Relaxed surfaces of AsSc2Se (R-3m)

Miller indices refer to the conventional cell with roughly a = 3.9 Å, c = 19.1 Å. A slab's termination, or an adsorbate's site, needn't be the most stable one. Unless it was free, the lattice is the bulk crystal's, which may come from another functional.

A (10-14) slab (6 As, 12 Sc and 6 Se atoms), relaxed in r2SCAN:
24
Lattice="3.8618 0 0 0 7.7608 0 0 0 28.692" pbc="T T F"
As 1.931 5.828 7.348
Se 1.931 1.973 7.383
Sc 0 3.992 7.674
Sc 0 7.697 7.674
Sc 1.931 5.903 10.146
Sc 1.931 1.864 10.224
As 0 0.002 10.265
Se 0 3.888 10.294
Sc 0 0.056 12.92
As 1.931 1.923 12.955
Se 1.931 5.805 12.972
Sc 0 3.789 13.051
Sc 1.931 1.976 15.641
As 0 3.842 15.737
Se 0 7.721 15.72
Sc 1.931 5.709 15.772
Se 1.931 1.877 18.398
As 1.931 5.763 18.427
Sc 0 3.901 18.468
Sc 0 7.622 18.546
Sc 1.931 1.773 21.018
Sc 1.931 5.828 21.018
Se 0 3.792 21.309
As 0 7.698 21.344
